Relaxed point defects in CaBi4O9 (Cmc21)

Each is one defect in a periodic cell, named by the atoms that it adds and removes. Nearby atoms may have rearranged, and its site needn't be the most stable one. Unless it was free, the lattice is the bulk crystal's, which may come from another functional.

One Ca vacancy (Bi32Ca7O72, charge -2), loosely relaxed in r2SCAN:
111
Lattice="0 0 -11.2837 0 -11.1941 -5.6418 -12.8814 2.7985 -5.6418" pbc="T T T"
O -11.47 -8.179 -21.13
Ca -12.88 -4.138 -19.838
Bi -10.774 -6.997 -19.582
O -8.773 -7.465 -19.534
O -12.879 -6.42 -19.259
O -6.442 -8.469 -18.578
O -11.447 -8.628 -18.318
O -11.432 -3.039 -18.316
O -10.589 -6.111 -17.627
Bi -5.156 -9.965 -17.385
Bi -7.699 -7.177 -17.355
Ca -12.88 -7.055 -16.968
Bi -10.737 -4.227 -16.72
O -8.754 -3.733 -16.708
O -4.077 -6.462 -16.65
O -6.444 -8.294 -15.744
O -6.437 -5.505 -15.732
O -6.439 -2.716 -15.724
O -11.419 -8.166 -15.501
O -11.432 -2.572 -15.505
O -2.276 -7.879 -14.771
O -10.608 -5.121 -14.789
O -10.595 0.495 -14.786
Bi -5.178 -6.816 -14.531
Bi -7.685 -4.025 -14.509
Bi -5.174 -1.203 -14.521
Bi -7.702 1.584 -14.545
O -4.105 -10.257 -13.892
Bi -2.103 -9.794 -13.94
O -8.788 -7.494 -13.892
O -4.131 -4.672 -13.864
Bi -2.142 -4.195 -13.894
O -8.75 -1.871 -13.889
Bi -10.737 -1.396 -13.905
Bi -10.798 -7.007 -13.824
O -12.88 -6.401 -13.817
O -6.439 -8.489 -12.934
O -6.45 -5.672 -12.921
O -6.442 -2.886 -12.897
O -6.435 -0.092 -12.931
O -1.446 -5.839 -12.673
O -11.431 -3.036 -12.685
O -2.289 -8.91 -11.985
O -10.263 -6.034 -12.021
O -2.276 -3.284 -11.959
O -10.602 -0.504 -11.967
Bi -5.181 -9.96 -11.712
Bi -7.728 -7.176 -11.745
Bi -5.202 -4.378 -11.689
Bi -7.685 -1.566 -11.687
Ca 0 -4.275 -11.373
Bi -2.145 -7.026 -11.079
O -4.131 -6.54 -11.079
Bi -10.769 -4.241 -11.082
Bi -2.089 -1.356 -11.081
O -4.093 -0.898 -11.054
Bi -10.74 1.401 -11.088
O -8.746 1.858 -11.102
O -8.799 -3.655 -11.003
O 0.001 -7.54 -10.883
O -12.878 -4.726 -10.876
O 0 -2.001 -10.844
O -6.443 -8.317 -10.102
O -6.449 -5.508 -10.085
O -6.435 -2.709 -10.09
O -6.432 0.084 -10.099
O -1.452 -5.37 -9.866
O -11.438 -2.565 -9.846
O -1.407 0.217 -9.847
O -10.573 0.473 -9.178
O -2.272 -7.92 -9.15
O -10.602 -5.08 -9.128
O -2.287 -2.302 -9.145
Bi -5.208 -6.836 -8.88
Bi -7.697 -4.005 -8.879
Bi -5.174 -1.2 -8.89
Bi -7.691 1.586 -8.893
Ca 0 -6.92 -8.561
Ca -12.88 1.441 -8.58
Ca 0.001 -1.337 -8.549
Bi -2.144 -4.193 -8.265
Bi -10.736 -1.396 -8.251
O -4.091 -10.291 -8.249
Bi -2.08 -9.805 -8.183
O -4.129 -4.673 -8.248
O -8.746 -1.865 -8.226
O 0 -3.654 -8.047
O -6.432 -5.688 -7.26
O -6.434 -2.879 -7.265
O -6.434 -0.08 -7.27
O -11.36 2.431 -7.157
O -1.447 -5.834 -7.044
O -1.432 -0.233 -7.036
O -2.613 -8.834 -6.381
O -2.282 -3.301 -6.327
O -10.611 -0.485 -6.316
Bi -7.671 -1.569 -6.051
Bi -5.184 -4.376 -6.049
Ca 0 -4.281 -5.726
Bi -2.104 -7.042 -5.442
Bi -2.14 -1.396 -5.446
O -4.131 -0.931 -5.45
Bi -10.793 1.441 -5.439
O -8.786 1.89 -5.416
O 0 -1.975 -5.241
O -6.432 0.088 -4.461
O -1.442 -5.365 -4.206
O -1.457 0.23 -4.218
O -2.311 -2.327 -3.538
O 0 -3.645 -2.4
O -1.523 -0.371 -1.519

One Bi vacancy (Bi31Ca8O72, charge +1), loosely relaxed in r2SCAN:
111
Lattice="0 0 -11.2837 0 -11.1941 -5.6418 -12.8814 2.7985 -5.6418" pbc="T T T"
O -11.469 -8.128 -21.122
Ca -12.853 -4.099 -19.853
O -8.8 -7.584 -19.536
Bi -10.746 -6.949 -19.542
O -6.507 -8.539 -18.603
O -11.449 -8.57 -18.282
O -11.451 -2.988 -18.319
O -10.533 -6.025 -17.607
Bi -5.24 -10.008 -17.392
Bi -7.714 -7.192 -17.382
O -4.115 -6.558 -16.682
Bi -10.747 -4.133 -16.727
O -8.787 -3.387 -16.684
O -12.873 -4.723 -16.493
O -6.463 -8.369 -15.762
O -6.494 -5.557 -15.766
O -6.457 -2.776 -15.808
O -11.443 -8.15 -15.498
O -11.457 -2.55 -15.461
O -2.292 -7.879 -14.763
O -10.513 -5.073 -14.817
O -10.618 0.542 -14.731
Bi -5.277 -6.919 -14.584
Bi -5.209 -1.259 -14.588
Bi -7.768 -4.101 -14.548
Bi -7.796 1.537 -14.509
Ca -12.878 -4.112 -14.155
Bi -2.145 -9.766 -13.876
O -8.779 -7.521 -13.901
Bi -10.743 -6.978 -13.901
O -8.723 -1.839 -13.874
Bi -10.719 -1.378 -13.874
Bi -2.144 -4.149 -13.827
O -0.006 -9.186 -13.63
O -4.167 -4.638 -13.601
O -6.403 -3.036 -13.077
O -6.579 -5.743 -13.017
O -6.44 -0.187 -12.965
O -6.449 -8.505 -12.931
O -11.458 -8.613 -12.664
O -1.399 -5.792 -12.666
O -11.448 -3.001 -12.655
O -10.656 -6.094 -11.962
O -2.375 -8.84 -11.942
O -2.3 -3.264 -11.894
O -10.611 -0.499 -11.931
Bi -5.231 -9.977 -11.725
Bi -7.746 -7.245 -11.669
Bi -5.416 -4.533 -11.742
Bi -7.598 -1.769 -11.724
O -8.687 -3.84 -11.569
Ca -12.879 -6.992 -11.373
Ca -0.002 -9.823 -11.333
Ca -0.003 -4.22 -11.326
Ca -12.865 -1.478 -11.332
Bi -2.122 -6.942 -11.075
O -4.083 -6.235 -11.071
Bi -10.62 -4.172 -11.096
Bi -2.093 -1.348 -11.054
Bi -10.752 1.403 -11.076
O -8.757 1.82 -11.062
O -4.018 -0.725 -11.006
O -12.88 -4.676 -10.87
O -0.02 -1.935 -10.799
O -5.833 -2.824 -10.579
O -6.465 -5.684 -10.304
O -6.488 -8.447 -10.101
O -6.457 -0.011 -10.103
O -1.411 -5.347 -9.827
O -11.295 -2.512 -9.829
O -1.399 0.276 -9.817
O -2.328 -7.869 -9.157
O -10.642 -5.066 -9.162
O -2.351 -2.265 -9.116
O -10.589 0.537 -9.111
Bi -5.086 -1.298 -8.995
Bi -5.281 -6.828 -8.886
Bi -7.729 1.492 -8.926
Ca 0 -1.308 -8.487
Bi -2.165 -9.778 -8.267
O -4.094 -4.762 -8.223
Bi -2.134 -4.174 -8.244
Bi -10.716 -1.332 -8.175
O -4.125 0.869 -8.198
O -0.001 -9.216 -8.084
O -0.012 -3.616 -8.018
O -8.672 -1.582 -7.945
O -6.4 -5.816 -7.256
O -6.187 -2.854 -7.311
O -6.458 -0.126 -7.287
O -1.443 -5.802 -7.013
O -1.445 -0.194 -6.998
O -2.284 -8.884 -6.337
O -2.318 -3.292 -6.301
Bi -5.151 -4.474 -6.15
Bi -7.423 -1.712 -6.168
O -10.683 -0.483 -6.223
Bi -2.123 -6.99 -5.424
Bi -2.153 -1.398 -5.426
O -4.135 -0.889 -5.406
Bi -10.783 1.43 -5.403
O -8.795 1.857 -5.402
O -0.02 -1.959 -5.209
O -6.657 -0.147 -4.628
O -1.487 -5.318 -4.166
O -1.448 0.236 -4.208
O -2.383 -2.285 -3.471
Ca 0.001 -1.304 -2.902
O -4.145 0.866 -2.633
O -0.007 -3.591 -2.378
O -1.425 -0.205 -1.395

One Bi vacancy (Bi31Ca8O72, charge +3), loosely relaxed in r2SCAN:
111
Lattice="0 0 -11.2837 0 -11.1941 -5.6418 -12.8814 2.7985 -5.6418" pbc="T T T"
O -11.467 -8.107 -21.109
Ca -12.865 -4.086 -19.831
O -8.806 -7.615 -19.558
Bi -10.748 -6.93 -19.528
O -12.88 -6.376 -19.278
O -6.477 -8.576 -18.651
O -11.459 -8.551 -18.27
O -11.453 -2.961 -18.291
O -10.491 -6.003 -17.608
Bi -5.192 -10.008 -17.503
Bi -7.697 -7.224 -17.443
Ca -12.875 -1.405 -16.937
O -4.13 -6.605 -16.709
Bi -10.723 -4.109 -16.719
O -8.756 -3.355 -16.668
O -12.834 -4.711 -16.46
O -6.392 -2.836 -15.886
O -6.463 -8.482 -15.782
O -6.503 -5.64 -15.807
O -11.473 -8.121 -15.476
O -11.386 -2.517 -15.413
O -2.299 -7.869 -14.756
O -10.431 -5.061 -14.823
Bi -5.181 -1.32 -14.708
O -10.572 0.565 -14.709
Bi -5.275 -7.015 -14.623
Bi -7.685 -4.188 -14.648
Bi -7.839 1.542 -14.576
Ca -12.853 -4.079 -14.129
Bi -2.164 -9.76 -13.876
O -8.807 -7.602 -13.92
Bi -10.75 -6.942 -13.893
Bi -2.139 -4.134 -13.808
Bi -10.702 -1.328 -13.809
O -12.859 -6.372 -13.675
O -4.149 -4.7 -13.629
O -8.676 -1.808 -13.629
O -6.327 -3.095 -13.152
O -6.594 -5.775 -13.069
O -6.483 -8.515 -12.958
O -6.444 -0.27 -12.934
O -11.463 -8.54 -12.623
O -1.382 -5.773 -12.645
O -11.409 -2.978 -12.625
O -10.485 -5.969 -11.968
O -2.354 -8.834 -11.936
O -2.338 -3.258 -11.878
O -10.634 -0.474 -11.869
Bi -5.242 -9.984 -11.82
Bi -5.35 -4.63 -11.814
Bi -7.389 -1.83 -11.807
Bi -7.752 -7.257 -11.672
Ca -0.016 -9.806 -11.334
O -8.607 -3.443 -11.156
Bi -2.084 -6.94 -11.07
O -4.059 -6.264 -11.088
Bi -10.788 1.435 -11.051
Bi -10.61 -4.078 -11.03
Bi -2.136 -1.338 -11.042
O -4.072 -0.719 -11.01
O -8.795 1.867 -11.03
O -12.87 -4.655 -10.856
O -0.041 -1.914 -10.786
O -5.804 -2.909 -10.655
O -6.453 -5.706 -10.361
O -6.849 -0.48 -10.217
O -6.503 -8.45 -10.136
O -1.387 -5.348 -9.813
O -11.357 -2.478 -9.784
O -1.414 0.281 -9.812
O -2.314 -7.86 -9.147
O -10.601 -5.029 -9.143
O -2.405 -2.258 -9.108
O -10.58 0.579 -9.071
Bi -5.181 -1.407 -8.992
Bi -5.271 -6.857 -8.923
Bi -7.861 1.549 -8.926
Ca -0.01 -1.284 -8.48
O -4.082 -4.774 -8.264
Bi -2.16 -9.759 -8.249
Bi -2.122 -4.163 -8.248
O -4.15 0.876 -8.223
Bi -10.729 -1.3 -8.147
O -0.001 -3.594 -8.005
O -8.694 -1.59 -7.912
O -6.165 -2.857 -7.395
O -6.454 -0.151 -7.364
O -6.401 -5.838 -7.32
O -1.438 -5.786 -6.998
O -1.457 -0.182 -6.988
O -2.321 -8.882 -6.322
O -2.329 -3.284 -6.305
Bi -5.122 -4.522 -6.227
Bi -7.413 -1.73 -6.214
O -10.688 -0.458 -6.2
Ca 0.001 -9.763 -5.696
Ca -0.014 -4.25 -5.669
Bi -2.121 -6.981 -5.413
Bi -2.148 -1.395 -5.423
O -4.144 -0.893 -5.425
Bi -10.811 1.448 -5.393
O -8.815 1.871 -5.401
O -0.041 -1.943 -5.164
O -6.709 -0.218 -4.69
O -1.509 -5.304 -4.152
O -1.471 0.253 -4.189
O -2.461 -2.282 -3.476
Ca -0.005 -1.27 -2.862
O -4.165 0.891 -2.598
O -0.021 -3.556 -2.352
O -1.444 -0.185 -1.377

One Bi vacancy (Bi31Ca8O72, charge -1), loosely relaxed in r2SCAN:
111
Lattice="0 0 -11.2837 0 -11.1941 -5.6418 -12.8814 2.7985 -5.6418" pbc="T T T"
O -11.444 -8.149 -21.137
Ca -12.856 -4.109 -19.86
O -8.785 -7.559 -19.515
Bi -10.733 -6.971 -19.547
O -6.461 -8.53 -18.583
O -11.454 -8.605 -18.305
O -11.418 -3.009 -18.332
O -10.613 -6.092 -17.603
Bi -7.708 -7.204 -17.369
Bi -5.209 -10.046 -17.349
Ca -12.845 -1.44 -16.996
O -4.123 -6.525 -16.678
Bi -10.739 -4.187 -16.735
O -8.762 -3.716 -16.716
O -12.877 -4.727 -16.503
O -6.501 -5.566 -15.754
O -6.447 -8.388 -15.727
O -6.452 -2.761 -15.741
O -11.453 -8.141 -15.51
O -11.421 -2.558 -15.487
O -2.281 -7.872 -14.762
O -10.607 -5.092 -14.791
O -10.627 0.519 -14.752
Bi -5.27 -6.904 -14.583
Bi -7.751 -4.066 -14.586
Bi -5.198 -1.284 -14.577
Bi -7.694 1.493 -14.5
Ca -12.875 -4.119 -14.171
Ca -12.876 1.469 -14.157
O -4.104 -10.295 -13.863
Bi -2.134 -9.768 -13.891
O -8.781 -7.506 -13.892
Bi -10.745 -6.99 -13.9
O -8.716 -1.809 -13.888
Bi -10.713 -1.393 -13.878
Bi -2.139 -4.154 -13.833
O -0.005 -9.206 -13.663
O -4.159 -4.624 -13.592
O -6.547 -5.743 -12.981
O -6.405 -3.03 -13.005
O -6.457 -8.474 -12.898
O -6.435 -0.197 -12.902
O -11.453 -8.623 -12.667
O -1.395 -5.801 -12.674
O -11.461 -3.011 -12.67
O -10.679 -6.104 -11.957
O -2.325 -8.839 -11.948
O -2.278 -3.28 -11.894
O -10.632 -0.506 -11.932
Bi -5.206 -9.96 -11.681
Bi -5.416 -4.501 -11.714
Bi -7.74 -7.217 -11.647
Bi -7.577 -1.759 -11.643
O -8.714 -3.829 -11.536
Ca -0.006 -9.83 -11.356
Ca -12.876 -7.007 -11.369
Bi -2.121 -6.943 -11.076
O -4.078 -6.232 -11.069
Bi -10.647 -4.18 -11.101
Bi -2.098 -1.359 -11.059
Bi -10.741 1.405 -11.08
O -8.748 1.807 -11.067
O -4.025 -0.772 -11.031
O -0.002 -1.948 -10.832
O -5.866 -2.813 -10.501
O -6.462 -5.647 -10.278
O -6.488 -8.359 -10.078
O -6.453 -0.03 -10.065
O -11.387 -2.551 -9.864
O -1.402 -5.343 -9.839
O -1.389 0.264 -9.832
O -2.319 -7.867 -9.159
O -10.66 -5.087 -9.17
O -2.292 -2.262 -9.113
O -10.674 0.555 -9.133
Bi -7.677 1.459 -8.852
Bi -5.29 -6.792 -8.849
Bi -5.153 -1.308 -8.846
Bi -2.153 -9.776 -8.257
O -4.124 -4.675 -8.251
Bi -2.143 -4.176 -8.252
O -8.705 -1.591 -8.296
Bi -10.703 -1.359 -8.261
O -4.126 -10.294 -8.236
O -0.022 -9.222 -8.067
O -0.008 -3.632 -8.031
O -6.445 -5.78 -7.256
O -6.29 -2.745 -7.29
O -6.423 -0.025 -7.296
O -1.459 -5.815 -7.031
O -1.437 -0.201 -7.014
O -2.299 -8.889 -6.32
O -2.309 -3.295 -6.31
O -10.658 -0.489 -6.294
Bi -5.273 -4.334 -6.162
Bi -7.67 -1.599 -6.18
Ca -0.003 -4.273 -5.713
Bi -2.145 -6.987 -5.426
Bi -2.139 -1.4 -5.435
O -4.118 -0.912 -5.426
Bi -10.754 1.402 -5.422
O -8.761 1.824 -5.419
O -0.021 -7.491 -5.242
O -0.027 -1.956 -5.227
O -6.425 0.065 -4.462
O -1.495 -5.319 -4.177
O -1.453 0.242 -4.213
O -2.336 -2.288 -3.476
Ca 0 -1.319 -2.911
O -0.002 -3.618 -2.396
O -1.415 -0.213 -1.396

One Bi vacancy (Bi31Ca8O72, charge -3), loosely relaxed in r2SCAN:
111
Lattice="0 0 -11.2837 0 -11.1941 -5.6418 -12.8814 2.7985 -5.6418" pbc="T T T"
O -11.449 -8.159 -21.149
Ca -12.841 -4.131 -19.875
Bi -10.722 -6.978 -19.561
O -8.775 -7.549 -19.513
O -12.873 -6.438 -19.344
O -6.472 -8.535 -18.526
O -11.447 -8.615 -18.328
O -11.423 -3.029 -18.346
O -10.623 -6.094 -17.615
Bi -5.226 -10.012 -17.293
Bi -7.665 -7.163 -17.305
Ca -12.877 -7.052 -17.026
O -4.099 -6.546 -16.693
Bi -10.731 -4.19 -16.737
O -8.762 -3.721 -16.694
O -12.875 -4.746 -16.525
O -6.433 -8.312 -15.703
O -6.478 -5.523 -15.719
O -6.453 -2.757 -15.681
O -11.447 -8.149 -15.518
O -11.463 -2.563 -15.516
O -2.235 -7.882 -14.77
O -10.642 -5.082 -14.789
O -10.658 0.519 -14.765
Bi -5.215 -6.775 -14.484
Bi -5.241 -1.294 -14.473
Bi -7.691 1.505 -14.47
Bi -7.714 -4.035 -14.43
O -4.117 -4.639 -13.957
O -8.753 -1.797 -13.99
O -4.122 -10.229 -13.862
Bi -2.144 -9.787 -13.902
O -8.755 -7.41 -13.949
Bi -10.736 -6.989 -13.909
Bi -2.141 -4.202 -13.914
Bi -10.739 -1.4 -13.915
O -6.417 -8.417 -12.866
O -6.477 -5.632 -12.93
O -6.462 -2.894 -12.931
O -6.446 -0.138 -12.866
O -11.432 -8.64 -12.691
O -1.416 -5.835 -12.7
O -11.481 -3.015 -12.694
O -10.671 -6.126 -11.958
O -2.24 -3.301 -11.974
O -10.65 -0.499 -11.972
O -2.232 -8.921 -11.95
Bi -5.215 -9.962 -11.668
Bi -7.619 -7.084 -11.596
O -8.746 -3.815 -11.621
Bi -7.674 -1.675 -11.568
Bi -5.297 -4.333 -11.542
Ca -12.875 -7.037 -11.379
Ca -0.002 -4.254 -11.396
Ca -12.869 -1.466 -11.384
Bi -2.131 -7.004 -11.094
O -4.103 -6.578 -11.094
Bi -10.661 -4.194 -11.127
Bi -2.135 -1.396 -11.091
O -4.097 -0.915 -11.126
Bi -10.737 1.4 -11.092
O -8.753 1.823 -11.061
O -12.876 -4.724 -10.909
O -0.013 -1.948 -10.867
O -6.282 -2.673 -10.268
O -6.431 -5.676 -10.219
O -6.472 -8.375 -10.043
O -6.469 0.088 -10.037
O -1.438 -5.357 -9.871
O -11.356 -2.555 -9.894
O -1.433 0.242 -9.862
O -10.637 -5.095 -9.189
O -2.239 -7.896 -9.139
O -2.284 -2.288 -9.149
O -10.663 0.535 -9.149
Bi -5.259 -6.798 -8.85
Bi -5.304 -1.372 -8.841
Bi -7.655 1.566 -8.812
Ca -0.006 -6.939 -8.556
Ca -0.004 -1.337 -8.55
Ca -12.875 1.455 -8.566
Bi -2.145 -9.794 -8.261
O -4.143 -4.631 -8.306
Bi -2.154 -4.191 -8.272
Bi -10.697 -1.377 -8.266
O -4.124 -10.266 -8.231
O -8.708 -1.633 -8.245
O -0.001 -9.247 -8.062
O -0.02 -3.637 -8.058
O -12.865 -0.858 -8.081
O -6.477 -0.004 -7.261
O -6.402 -5.778 -7.195
O -6.31 -2.739 -7.189
O -1.461 -5.828 -7.057
O -1.438 -0.24 -7.047
O -2.259 -8.911 -6.314
O -2.285 -3.305 -6.324
O -10.676 -0.503 -6.298
Bi -5.27 -4.331 -6.074
Bi -7.69 -1.6 -6.085
Bi -2.126 -7.002 -5.439
Bi -2.144 -1.403 -5.443
O -4.118 -0.918 -5.406
Bi -10.742 1.395 -5.433
O -8.76 1.825 -5.406
O -0.012 -1.951 -5.248
O -6.431 0.048 -4.417
O -1.403 -5.361 -4.228
O -1.436 0.235 -4.224
O -2.249 -2.29 -3.497
O -1.414 -0.231 -1.406

One Bi vacancy (Bi31Ca8O72, charge -5), loosely relaxed in r2SCAN:
111
Lattice="0 0 -11.2837 0 -11.1941 -5.6418 -12.8814 2.7985 -5.6418" pbc="T T T"
O -11.405 -8.257 -21.199
Bi -7.788 -9.464 -20.182
Ca -12.716 -4.226 -19.797
O -8.523 -7.487 -19.701
O -6.391 -8.516 -18.549
O -11.418 -2.989 -18.275
Bi -8.003 -7.191 -17.702
O -10.478 -6.016 -17.589
Bi -5.215 -9.924 -17.316
Ca -12.591 -7.081 -17.283
Ca -12.877 -1.484 -16.991
O -4.139 -6.481 -16.76
Bi -10.692 -4.233 -16.703
O -8.738 -3.626 -16.62
O -6.375 -8.374 -15.729
O -6.44 -5.455 -15.711
O -6.43 -2.699 -15.715
O -11.393 -8.135 -15.512
O -11.448 -2.598 -15.483
O -2.616 -7.909 -14.844
O -10.562 0.425 -14.807
O -10.635 -5.049 -14.706
Bi -5.216 -6.853 -14.586
Bi -7.675 -4.022 -14.493
Bi -5.172 -1.189 -14.504
Ca -12.737 1.623 -14.205
Bi -2.202 -9.766 -13.898
O -8.744 -7.434 -13.879
Bi -10.743 -6.979 -13.896
O -4.106 -4.683 -13.864
Bi -2.124 -4.203 -13.883
O -8.758 -1.893 -13.87
Bi -10.744 -1.41 -13.879
O -0.259 -9.204 -13.774
O -6.428 -8.462 -12.913
O -6.445 -5.682 -12.884
O -6.405 -2.871 -12.923
O -6.393 -0.108 -12.891
O -11.421 -8.641 -12.739
O -1.416 -5.882 -12.693
O -11.461 -3.061 -12.651
O -11.327 2.452 -12.642
O -2.562 -8.886 -11.953
O -10.608 -6.079 -11.98
O -2.326 -3.347 -11.945
O -10.581 -0.584 -11.923
Bi -5.203 -9.965 -11.677
Bi -7.695 -7.179 -11.68
Bi -5.187 -4.385 -11.692
Bi -7.662 -1.564 -11.703
Ca -12.799 -7.049 -11.233
O -8.698 -3.7 -11.16
Bi -2.133 -7.047 -11.077
Bi -2.125 -1.43 -11.06
O -4.118 -0.984 -11.073
Bi -10.726 1.357 -11.098
O -8.719 1.807 -11.089
O -4.093 -6.455 -11.002
Bi -10.702 -4.187 -11.035
O -0.03 -7.61 -10.893
O -0.072 -2.031 -10.858
O -6.371 -8.339 -10.146
O -6.466 -5.518 -10.099
O -6.46 -2.726 -10.089
O -6.443 0.059 -10.095
O -11.474 -2.448 -9.878
O -1.496 0.223 -9.87
O -1.432 -5.374 -9.845
O -10.508 -4.922 -9.185
O -2.278 -7.886 -9.115
O -2.385 -2.312 -9.118
O -10.597 0.528 -9.133
Bi -5.237 -6.805 -8.852
Bi -7.794 -4.045 -8.93
Bi -5.215 -1.263 -8.87
Bi -7.662 1.6 -8.899
Ca -0.008 -6.953 -8.548
Ca -12.865 1.478 -8.548
O -4.081 -10.269 -8.29
Bi -2.09 -9.799 -8.259
Bi -2.143 -4.186 -8.25
O -8.777 -1.862 -8.279
Bi -10.758 -1.376 -8.254
O -4.128 -4.686 -8.246
O -4.148 0.85 -8.244
O -0.006 -9.215 -7.96
O -0.001 -3.605 -8.039
O -6.513 -5.642 -7.294
O -6.484 -2.857 -7.257
O -6.452 -0.077 -7.294
O -1.453 -5.837 -7.034
O -1.418 -0.244 -7.043
O -2.34 -8.9 -6.336
O -2.29 -3.309 -6.307
O -10.629 -0.454 -6.318
Bi -5.263 -4.373 -6.05
Bi -7.661 -1.532 -5.997
Ca -0.032 -4.28 -5.736
O -8.703 1.822 -5.492
Bi -2.157 -7.019 -5.418
Bi -2.079 -1.391 -5.436
O -4.066 -0.912 -5.419
Bi -10.73 1.449 -5.428
O -0.068 -7.538 -5.185
O -0.017 -2.034 -5.143
O -6.411 0.037 -4.494
O -1.446 -5.371 -4.198
O -1.352 0.271 -4.244
O -2.299 -2.296 -3.485
O -0.017 -3.609 -2.349
O -1.431 -0.256 -1.395

One Bi vacancy (Bi31Ca8O72, charge +2, atomic moments summing to 0.9 μB), loosely relaxed in r2SCAN:
111
Lattice="0 0 -11.2837 0 -11.1941 -5.6418 -12.8814 2.7985 -5.6418" pbc="T T T"
O -11.47 -8.129 -21.122
Ca -12.842 -4.09 -19.849
O -8.818 -7.616 -19.52
Bi -10.753 -6.947 -19.544
O -6.533 -8.559 -18.613
O -11.455 -8.563 -18.276
O -11.441 -2.986 -18.316
O -10.528 -6.021 -17.608
Bi -5.249 -10 -17.408
Bi -7.775 -7.248 -17.401
O -4.092 -6.415 -16.666
Bi -10.743 -4.131 -16.725
O -8.772 -3.376 -16.677
O -12.875 -4.716 -16.489
O -6.472 -8.345 -15.763
O -6.462 -5.522 -15.799
O -6.416 -2.802 -15.82
O -11.448 -8.153 -15.497
O -11.456 -2.548 -15.459
O -2.332 -7.874 -14.783
O -10.498 -5.068 -14.817
O -10.611 0.54 -14.733
Bi -5.278 -6.929 -14.558
Bi -5.187 -1.262 -14.581
Bi -7.781 -4.06 -14.537
Bi -7.816 1.505 -14.528
Ca -12.877 -4.105 -14.154
Ca -12.877 1.499 -14.123
Bi -2.145 -9.762 -13.882
O -8.781 -7.526 -13.91
Bi -10.747 -6.979 -13.903
O -8.718 -1.852 -13.879
Bi -10.719 -1.377 -13.872
Bi -2.139 -4.148 -13.826
O -0.015 -9.176 -13.631
O -4.162 -4.656 -13.599
O -6.404 -3.037 -13.079
O -6.577 -5.748 -13.046
O -6.436 -0.198 -12.966
O -6.435 -8.503 -12.945
O -11.462 -8.614 -12.663
O -1.4 -5.79 -12.662
O -11.443 -2.996 -12.652
O -2.397 -8.828 -11.956
O -10.652 -6.098 -11.965
O -2.309 -3.258 -11.896
O -10.595 -0.495 -11.933
Bi -5.413 -4.535 -11.754
Bi -5.22 -9.992 -11.727
Bi -7.761 -7.251 -11.692
Bi -7.59 -1.765 -11.721
O -8.676 -3.853 -11.612
Ca -12.878 -6.988 -11.37
Ca -0.008 -9.819 -11.33
Ca -0.005 -4.224 -11.324
Ca -12.846 -1.477 -11.319
Bi -2.124 -6.935 -11.07
O -4.087 -6.228 -11.054
Bi -10.605 -4.175 -11.1
Bi -2.088 -1.35 -11.05
Bi -10.76 1.403 -11.074
O -8.761 1.827 -11.062
O -4.003 -0.684 -10.983
O -12.867 -4.672 -10.865
O -0.023 -1.942 -10.789
O -5.802 -2.829 -10.586
O -6.477 -5.693 -10.33
O -6.502 -8.462 -10.11
O -6.454 0.005 -10.115
O -1.429 -5.333 -9.814
O -11.266 -2.512 -9.828
O -1.393 0.273 -9.812
O -2.34 -7.865 -9.158
O -10.631 -5.067 -9.165
O -2.402 -2.27 -9.112
O -10.573 0.533 -9.11
Bi -5.058 -1.265 -9.031
Bi -5.309 -6.878 -8.936
Bi -7.729 1.498 -8.929
Bi -2.166 -9.772 -8.266
Bi -2.134 -4.162 -8.219
Bi -10.7 -1.334 -8.17
O -4.123 0.847 -8.198
O -0.004 -9.208 -8.081
O -4.094 -4.815 -8.137
O -0.018 -3.6 -8.003
O -8.647 -1.601 -7.926
O -6.457 -5.857 -7.302
O -6.096 -2.862 -7.269
O -6.448 -0.149 -7.287
O -1.423 -5.789 -7.008
O -1.451 -0.192 -6.997
O -2.309 -8.857 -6.336
O -2.372 -3.297 -6.277
Bi -5.23 -4.57 -6.197
O -10.678 -0.484 -6.223
Bi -7.409 -1.712 -6.149
Bi -2.1 -6.969 -5.426
Bi -2.154 -1.394 -5.422
O -4.131 -0.865 -5.384
Bi -10.787 1.432 -5.406
O -8.797 1.854 -5.406
O -0.023 -1.963 -5.206
O -6.659 -0.166 -4.625
O -1.463 -5.319 -4.157
O -1.45 0.24 -4.204
O -2.386 -2.281 -3.466
Ca -0.005 -1.304 -2.897
O -4.147 0.87 -2.629
O -0.001 -3.595 -2.376
O -1.431 -0.194 -1.387
